Relaxed surfaces of Zr2InC (P63/mmc)

Miller indices refer to the conventional cell with roughly a = 3.4 Å, c = 15.0 Å. A slab's termination, or an adsorbate's site, needn't be the most stable one. Unless it was free, the lattice is the bulk crystal's, which may come from another functional.

A (0001) slab (2 C, 2 In and 4 Zr atoms), relaxed in RPBE with the first 4 atoms held:
8
Lattice="3.3866 0 0 -1.6933 2.9329 0 0 0 27.6598" pbc="T T F"
Zr 0 1.955 6.259
C 0 0 7.494
Zr 1.693 0.978 8.739
In 0 1.955 11.296
Zr 1.693 0.978 13.865
C 0 0 15.094
Zr 0 1.955 16.352
In 1.693 0.978 18.911

A (0001) slab with F added as an adsorbate (8 C, 1 F, 8 In and 16 Zr atoms), relaxed in RPBE with the first 16 atoms held:
33
Lattice="6.7731 0 0 -3.3866 5.8657 0 0 0 27.6598" pbc="T T F"
In 1.693 0.978 6.245
In 5.08 0.978 6.245
In 0 3.91 6.245
In 3.387 3.91 6.245
Zr 0 1.955 8.804
Zr 3.387 1.955 8.804
Zr -1.693 4.888 8.804
Zr 1.693 4.888 8.804
C 0 0 10.057
C 3.387 0 10.057
C -1.693 2.933 10.057
C 1.693 2.933 10.057
Zr 1.693 0.978 11.296
Zr 5.08 0.978 11.296
Zr 0 3.91 11.296
Zr 3.387 3.91 11.296
In 0.008 1.96 13.862
In 3.379 1.96 13.862
In -1.693 4.888 13.86
In 1.693 4.879 13.862
Zr 1.693 0.99 16.415
Zr 5.08 0.978 16.398
Zr 0.011 3.904 16.415
Zr 3.376 3.904 16.415
C 3.397 0.006 17.664
C 6.763 0.006 17.664
C 1.693 2.933 17.666
C 5.08 2.921 17.664
Zr -0.011 1.949 18.907
Zr 3.398 1.949 18.907
Zr -1.693 4.888 18.855
Zr 1.693 4.901 18.907
F 5.08 0.978 20.219

A (0001) slab with F added as an adsorbate (8 C, 1 F, 8 In and 16 Zr atoms), relaxed in RPBE with the first 16 atoms held:
33
Lattice="6.7731 0 0 -3.3866 5.8657 0 0 0 27.6598" pbc="T T F"
In 1.693 0.978 6.245
In 5.08 0.978 6.245
In 0 3.91 6.245
In 3.387 3.91 6.245
Zr 0 1.955 8.804
Zr 3.387 1.955 8.804
Zr -1.693 4.888 8.804
Zr 1.693 4.888 8.804
C 0 0 10.057
C 3.387 0 10.057
C -1.693 2.933 10.057
C 1.693 2.933 10.057
Zr 1.693 0.978 11.296
Zr 5.08 0.978 11.296
Zr 0 3.91 11.296
Zr 3.387 3.91 11.296
In 3.387 1.955 13.849
In 0 1.958 13.863
In -1.691 4.887 13.863
In 1.691 4.887 13.863
Zr 1.699 0.981 16.411
Zr 5.074 0.981 16.411
Zr 0 3.91 16.441
Zr 3.387 3.903 16.411
C 0 0 17.575
C -1.691 2.934 17.671
C 1.691 2.934 17.671
C 0 5.863 17.671
Zr 0 1.926 18.919
Zr 3.387 1.955 18.86
Zr -1.718 4.903 18.919
Zr 1.718 4.903 18.919
F 0 0 20.287
